Relaxed surfaces of HgAs2 (P41212)

Miller indices refer to the conventional cell with roughly a = 5.7 Å, c = 20.8 Å. A slab's termination, or an adsorbate's site, needn't be the most stable one. Unless it was free, the lattice is the bulk crystal's, which may come from another functional.

A (001) slab (16 As and 8 Hg atoms), relaxed in r2SCAN:
24
Lattice="5.6412 0 0 0 5.6412 0 0 0 32.9391" pbc="T T F"
As 1.183 4.119 7.161
Hg 5.029 2.283 7.596
As 2.7 2.987 8.65
As 0.017 5.639 8.744
As 1.742 1.124 9.993
Hg 3.508 4.851 10.393
Hg 0.754 2.006 12.234
As 4.477 3.814 12.575
As 5.499 5.595 13.838
As 2.675 2.807 13.925
As 1.643 4.577 15.194
Hg 3.561 0.737 15.514
Hg 0.737 3.561 17.425
As 4.577 1.643 17.745
As 2.807 2.675 19.014
As 5.595 5.499 19.101
As 3.814 4.477 20.364
Hg 2.006 0.754 20.705
Hg 4.851 3.508 22.546
As 1.124 1.742 22.946
As 5.639 0.017 24.195
As 2.987 2.7 24.289
Hg 2.283 5.029 25.344
As 4.119 1.183 25.778

A (001) slab (16 As and 8 Hg atoms), relaxed in r2SCAN:
24
Lattice="5.6412 0 0 0 5.6412 0 0 0 34.7394" pbc="T T F"
As 0.172 0.999 8.163
Hg 2.419 5.522 8.31
As 4.696 4.482 8.564
Hg 1.029 1.879 10.456
As 4.769 3.851 10.969
As 2.784 2.899 12.113
As 5.568 0.08 12.24
As 1.69 4.6 13.484
Hg 3.542 0.782 13.857
Hg 0.803 3.621 15.743
As 4.593 1.748 16.051
As 2.844 2.762 17.363
As 5.617 5.582 17.376
As 3.869 4.569 18.688
Hg 2.018 0.801 18.996
Hg 4.92 3.602 20.882
As 1.131 1.78 21.255
As 2.894 2.901 22.499
As 0.037 0.078 22.627
As 3.692 1.03 23.77
Hg 1.792 4.699 24.284
As 3.766 1.662 26.175
Hg 0.402 2.702 26.43
As 2.648 3.819 26.576

A (103) slab (48 As and 24 Hg atoms), relaxed in r2SCAN with the first 27 atoms held:
72
Lattice="5.6412 0 0 0 26.7422 0 0 0 27.3584" pbc="T T F"
Hg 0.759 1.426 11.438
Hg 2.036 17.251 11.449
Hg 2.062 23.852 11.553
As 5.625 25.641 11.862
As 2.804 12.216 12.097
Hg 4.882 14.006 12.406
Hg 3.579 9.689 12.521
Hg 4.856 20.607 12.51
As 3.963 16.369 13.039
As 2.713 4.614 13.05
As 0.108 18.067 13.118
Hg 0.785 6.411 13.519
As 1.678 2.516 13.628
As 1.03 12.536 13.695
As 2.837 23.939 14.113
As 4.611 25.568 14.109
As 1.791 8.719 14.218
As 0.016 10.349 14.213
As 3.851 21.752 14.632
As 4.498 5.029 14.699
Hg 3.605 1.134 14.808
As 2.929 16.22 15.209
As 5.533 2.932 15.277
As 1.143 17.919 15.288
Hg 2.036 13.681 15.817
Hg 0.759 24.598 15.806
Hg 2.062 20.282 15.921
As 2.408 15.931 7.328
As 5.529 2.132 7.633
Hg 0.738 4.451 8.042
Hg 3.694 14.023 8.385
Hg 4.302 17.468 8.4
As 2.791 8.224 8.467
As 3.857 20.038 8.565
As 0.292 21.357 8.622
As 1.769 1.136 9.009
Hg 4.768 23.53 9.222
As 0.975 16.209 9.286
As 1.81 6.27 9.421
Hg 0.992 9.924 9.467
As 3.966 2.176 9.591
As 1.932 12.341 9.787
As 0.158 13.965 9.91
As 4.453 8.658 10.283
As 3.737 25.55 10.322
Hg 3.802 4.628 10.376
As 2.993 19.772 10.814
As 5.515 6.598 10.937
As 1.18 21.426 10.905
As 5.587 22.081 16.284
As 2.757 8.536 16.471
Hg 3.115 5.81 16.727
Hg 4.652 10.53 16.657
Hg 4.757 17.212 16.91
As 2.733 0.934 17.463
As 3.954 12.896 17.496
As 0.123 14.557 17.511
As 0.805 8.828 17.867
Hg 0.561 2.379 17.983
As 1.642 25.598 18.036
As 1.401 5.045 18.46
As 2.84 20.332 18.495
As 4.794 21.749 18.574
Hg 3.786 24.172 18.77
As 0.045 6.767 18.976
Hg 1.85 10.759 19.159
As 4.189 18.423 19.165
As 4.302 1.286 19.363
Hg 2.483 16.558 19.384
As 1.067 14.431 19.74
As 3.034 12.909 19.777
As 5.53 25.983 19.755

A (103) slab (48 As and 24 Hg atoms), relaxed in r2SCAN with the first 27 atoms held:
72
Lattice="5.6412 0 0 0 26.7422 0 0 0 27.3584" pbc="T T F"
Hg 0.759 1.426 11.438
Hg 2.036 17.251 11.449
Hg 2.062 23.852 11.553
As 5.625 25.641 11.862
As 2.804 12.216 12.097
Hg 4.882 14.006 12.406
Hg 3.579 9.689 12.521
Hg 4.856 20.607 12.51
As 3.963 16.369 13.039
As 2.713 4.614 13.05
As 0.108 18.067 13.118
Hg 0.785 6.411 13.519
As 1.678 2.516 13.628
As 1.03 12.536 13.695
As 2.837 23.939 14.113
As 4.611 25.568 14.109
As 1.791 8.719 14.218
As 0.016 10.349 14.213
As 3.851 21.752 14.632
As 4.498 5.029 14.699
Hg 3.605 1.134 14.808
As 2.929 16.22 15.209
As 5.533 2.932 15.277
As 1.143 17.919 15.288
Hg 2.036 13.681 15.817
Hg 0.759 24.598 15.806
Hg 2.062 20.282 15.921
As 2.41 15.929 7.32
As 5.516 2.158 7.636
Hg 0.725 4.475 8.044
Hg 3.704 14.031 8.386
Hg 4.298 17.476 8.383
As 2.792 8.235 8.465
As 3.857 20.048 8.548
As 0.298 21.357 8.613
As 1.754 1.149 8.995
Hg 4.771 23.526 9.224
As 0.977 16.223 9.277
As 1.814 6.282 9.424
Hg 0.996 9.935 9.463
As 3.945 2.185 9.597
As 1.936 12.351 9.787
As 0.167 13.979 9.912
As 4.456 8.67 10.279
As 3.74 25.544 10.326
Hg 3.806 4.64 10.382
As 2.997 19.781 10.803
As 5.517 6.611 10.938
As 1.18 21.423 10.903
As 5.595 22.074 16.275
As 2.75 8.575 16.479
Hg 3.16 5.892 16.731
Hg 4.7 10.546 16.672
Hg 4.765 17.201 16.909
As 2.714 0.949 17.459
As 3.955 12.895 17.496
As 0.132 14.547 17.515
As 0.797 8.824 17.881
Hg 0.552 2.412 17.987
As 1.633 25.61 18.036
As 1.412 5.045 18.409
As 2.84 20.32 18.5
As 4.788 21.756 18.565
Hg 3.75 24.148 18.738
As 5.631 6.72 18.902
Hg 1.861 10.748 19.175
As 4.194 18.411 19.158
As 4.298 1.287 19.346
Hg 2.494 16.542 19.378
As 1.076 14.417 19.744
As 5.502 25.974 19.731
As 3.049 12.901 19.78

A (101) slab (32 As and 16 Hg atoms), relaxed in r2SCAN with the first 18 atoms held:
48
Lattice="5.6412 0 0 0 21.4607 0 0 0 25.4235" pbc="T T F"
As 1.143 1.809 10.702
As 2.929 0.226 11.321
As 5.533 11.059 11.349
As 1.03 17.704 11.438
Hg 3.579 14.627 11.525
Hg 3.605 9.226 11.653
As 4.611 6.833 11.954
Hg 4.856 1.651 12.513
As 2.837 5.347 12.622
As 0.016 15.918 12.802
Hg 2.036 19.614 12.911
As 1.791 14.432 13.47
Hg 0.785 12.039 13.77
Hg 0.759 6.638 13.899
As 3.851 3.561 13.986
As 2.713 10.206 14.074
As 0.108 21.039 14.102
As 3.963 19.456 14.721
As 0.537 15.993 7.947
Hg 4.624 3.069 8.25
As 4.079 17.069 8.196
As 3.567 5.393 8.358
As 2.892 11.652 8.438
Hg 1.109 13.53 8.453
As 0.232 0.897 8.613
As 3.81 21.082 9.154
Hg 0.814 8.002 9.304
As 2.273 16.276 9.784
As 5.445 5.768 9.864
As 4.545 12.745 9.941
As 1.791 10.204 10.015
Hg 4.889 18.915 9.996
Hg 2.229 4.132 10.22
Hg 5.05 17.133 15.204
Hg 2.068 2.35 15.428
As 4.612 11.061 15.409
As 1.724 8.52 15.483
As 5.093 4.989 15.639
As 2.624 15.497 15.56
Hg 3.635 13.264 16.119
As 0.989 0.183 16.27
As 3.053 20.369 16.81
Hg 3.929 7.736 16.971
As 0.072 9.613 16.985
As 0.746 15.872 17.066
As 1.258 4.197 17.227
Hg 1.803 18.196 17.174
As 3.357 5.272 17.476

A (112) slab (48 As and 24 Hg atoms), relaxed in r2SCAN with the first 24 atoms held:
72
Lattice="7.9779 0 0 0 22.1897 0 0 0 23.9552" pbc="T T F"
Hg 1.976 6.227 10.792
As 0.065 4.359 10.946
As 4.077 4.45 11.006
As 3.924 15.391 11.11
As 7.89 15.498 11.127
As 5.904 16.861 11.091
As 0.458 11.177 11.444
Hg 6.002 8.007 11.478
As 7.52 0.025 11.593
Hg 4.892 0.362 11.618
Hg 3.086 11.444 11.652
As 6.063 5.437 11.946
As 2.074 19.243 12.009
Hg 0.903 2.128 12.338
Hg 7.075 13.236 12.303
As 3.531 2.465 12.362
As 4.447 13.502 12.511
Hg 2.013 16.673 12.477
As 3.901 9.181 12.828
As 7.913 9.289 12.845
As 1.915 7.819 12.864
As 0.088 20.229 12.95
As 4.054 20.321 13.009
Hg 5.965 18.452 13.163
As 3.67 5.596 6.977
As 0.025 5.599 7.163
As 3.717 1.289 7.386
As 4.305 12.298 7.375
As 7.85 16.847 7.476
As 1.857 18.206 7.621
Hg 5.78 6.861 7.763
As 3.742 17.009 7.934
As 6.125 20.833 8.021
Hg 1.489 2.193 8.227
As 1.954 6.643 8.197
Hg 6.477 13.366 8.187
Hg 3.267 14.465 8.353
Hg 1.961 9.252 8.562
Hg 4.633 3.384 8.653
As 7.458 3.744 8.668
As 0.458 14.909 8.798
Hg 6.1 18.388 8.88
As 5.985 9.19 9.101
As 7.834 10.74 9.065
As 4.203 21.83 9.112
As 4.055 10.696 9.176
As 7.965 21.903 9.237
Hg 2.011 20.251 9.474
Hg 6 4.429 14.482
As 3.976 2.777 14.718
As 0.214 2.85 14.843
As 0.066 13.984 14.779
As 3.845 13.94 14.89
As 1.997 15.49 14.854
Hg 2.111 6.291 15.075
As 4.447 9.771 15.157
As 3.469 20.936 15.287
Hg 0.644 21.296 15.302
Hg 5.95 15.428 15.394
Hg 7.256 10.214 15.602
Hg 5.478 0.297 15.728
Hg 2.488 11.314 15.768
As 5.943 18.037 15.758
As 2.136 3.847 15.934
As 7.731 7.671 16.021
Hg 1.791 17.818 16.192
As 5.846 6.474 16.334
As 3.861 7.833 16.479
As 7.705 1.201 16.569
As 0.316 12.382 16.581
As 4.014 19.081 16.792
As 7.659 19.084 16.978
